Relaxed structures: Ba3Sr2Sb3

One point defect at a time was put into Ba3Sr2Sb3: Ba-on-Sr antisite; Sb vacancy. The perfect cell has 32 atoms. Its lattice was held, and the atoms relaxed.

Ba3Sr2Sb3 (P63/mcm), relaxed in r2SCAN:
{"group": "P6_3/mcm", "cell": {"a": 9.936, "c": 7.612}, "sites": [["Ba", "6g", 0, 0.2596, 0.75], ["Sb", "6g", 0, 0.3918, 0.25], ["Sr", "4d", "1/3", "2/3", 0]]}

Ba3Sr2Sb3 (P63/mcm), relaxed in PBEsol:
{"group": "P6_3/mcm", "cell": {"a": 9.812, "c": 7.414}, "sites": [["Ba", "6g", 0, 0.2611, 0.25], ["Sb", "6g", 0, 0.391, 0.75], ["Sr", "4d", "1/3", "2/3", 0]]}

Ba3Sr2Sb3 (P63/mcm), relaxed in r2SCAN+D3(BJ):
{"group": "P6_3/mcm", "cell": {"a": 9.885, "c": 7.525}, "sites": [["Ba", "6g", 0, 0.259, 0.25], ["Sb", "6g", 0, 0.3918, 0.75], ["Sr", "4d", "1/3", "2/3", 0]]}

A neutral Ba-on-Sr antisite in Ba3Sr2Sb3 (P63/mcm), 32-atom cell, relaxed in r2SCAN:
{"group": "P312", "cell": {"a": 9.936, "c": 15.225}, "sites": [["Ba", "1c", "1/3", "2/3", 0], ["Ba", "6l", 0.0004, 0.2594, 0.1267], ["Ba", "6l", 0.2603, 0.0006, 0.6246], ["Sb", "6l", 0.0008, 0.3917, 0.3758], ["Sb", "6l", 0.3937, 0.0042, 0.8718], ["Sr", "1d", "1/3", "2/3", 0.5], ["Sr", "1e", "2/3", "1/3", 0], ["Sr", "1f", "2/3", "1/3", 0.5], ["Sr", "2h", "1/3", "2/3", 0.2522], ["Sr", "2i", "2/3", "1/3", 0.2506]]}

A neutral Ba-on-Sr antisite in Ba3Sr2Sb3 (P63/mcm), 32-atom cell, relaxed in PBEsol:
{"group": "P312", "cell": {"a": 9.812, "c": 14.827}, "sites": [["Ba", "1c", "1/3", "2/3", 0], ["Ba", "6l", 0.0005, 0.2609, 0.1263], ["Ba", "6l", 0.2613, 0.0005, 0.6246], ["Sb", "6l", 0.0006, 0.3912, 0.3757], ["Sb", "6l", 0.393, 0.0041, 0.8718], ["Sr", "1d", "1/3", "2/3", 0.5], ["Sr", "1e", "2/3", "1/3", 0], ["Sr", "1f", "2/3", "1/3", 0.5], ["Sr", "2h", "1/3", "2/3", 0.2518], ["Sr", "2i", "2/3", "1/3", 0.2507]]}

A neutral Ba-on-Sr antisite in Ba3Sr2Sb3 (P63/mcm), 32-atom cell, relaxed in r2SCAN+D3(BJ):
{"group": "P312", "cell": {"a": 9.885, "c": 15.05}, "sites": [["Ba", "1c", "1/3", "2/3", 0], ["Ba", "6l", 0.0005, 0.2589, 0.1265], ["Ba", "6l", 0.2596, 0.0006, 0.6246], ["Sb", "6l", 0.0008, 0.3919, 0.3758], ["Sb", "6l", 0.3937, 0.0043, 0.8718], ["Sr", "1d", "1/3", "2/3", 0.5], ["Sr", "1e", "2/3", "1/3", 0], ["Sr", "1f", "2/3", "1/3", 0.5], ["Sr", "2h", "1/3", "2/3", 0.252], ["Sr", "2i", "2/3", "1/3", 0.2507]]}

A neutral Sb vacancy in Ba3Sr2Sb3 (P63/mcm), 32-atom cell, relaxed in r2SCAN:
{"group": "Amm2", "cell": {"a": 15.225, "b": 17.21, "c": 9.936}, "sites": [["Ba", "2a", 0, 0, 0.2539], ["Ba", "2b", 0.5, 0, 0.273], ["Ba", "4c", 0.2386, 0, 0.7452], ["Ba", "4d", 0, 0.129, 0.8724], ["Ba", "4e", 0.5, 0.1272, 0.867], ["Ba", "8f", 0.2512, 0.1265, 0.1285], ["Sb", "2a", 0, 0, 0.6047], ["Sb", "4c", 0.2605, 0, 0.3993], ["Sb", "4d", 0, 0.1965, 0.1972], ["Sb", "4e", 0.5, 0.1949, 0.1941], ["Sb", "8f", 0.2492, 0.1968, 0.8022], ["Sr", "8f", 0.1247, 0.1672, 0.499], ["Sr", "8f", 0.3718, 0.1751, 0.4976]]}

A neutral Sb vacancy in Ba3Sr2Sb3 (P63/mcm), 32-atom cell, relaxed in PBEsol:
{"group": "Amm2", "cell": {"a": 14.827, "b": 16.995, "c": 9.812}, "sites": [["Ba", "2a", 0, 0, 0.2574], ["Ba", "2b", 0.5, 0, 0.2792], ["Ba", "4c", 0.2385, 0, 0.7428], ["Ba", "4d", 0, 0.1302, 0.871], ["Ba", "4e", 0.5, 0.1283, 0.8649], ["Ba", "8f", 0.2512, 0.1277, 0.1294], ["Sb", "2a", 0, 0, 0.6067], ["Sb", "4c", 0.2583, 0, 0.3976], ["Sb", "4d", 0, 0.1958, 0.1962], ["Sb", "4e", 0.5, 0.1936, 0.1938], ["Sb", "8f", 0.2491, 0.1963, 0.8025], ["Sr", "8f", 0.1249, 0.1671, 0.499], ["Sr", "8f", 0.3721, 0.1751, 0.4979]]}

A neutral Sb vacancy in Ba3Sr2Sb3 (P63/mcm), 32-atom cell, relaxed in r2SCAN+D3(BJ):
{"group": "Amm2", "cell": {"a": 15.05, "b": 17.121, "c": 9.885}, "sites": [["Ba", "2a", 0, 0, 0.2536], ["Ba", "2b", 0.5, 0, 0.2739], ["Ba", "4c", 0.2389, 0, 0.7458], ["Ba", "4d", 0, 0.1287, 0.8727], ["Ba", "4e", 0.5, 0.1265, 0.8665], ["Ba", "8f", 0.2512, 0.1262, 0.1281], ["Sb", "2a", 0, 0, 0.6048], ["Sb", "4c", 0.26, 0, 0.3994], ["Sb", "4d", 0, 0.1965, 0.1971], ["Sb", "4e", 0.5, 0.1948, 0.1939], ["Sb", "8f", 0.2492, 0.1968, 0.8021], ["Sr", "8f", 0.1247, 0.1671, 0.499], ["Sr", "8f", 0.372, 0.1748, 0.4978]]}
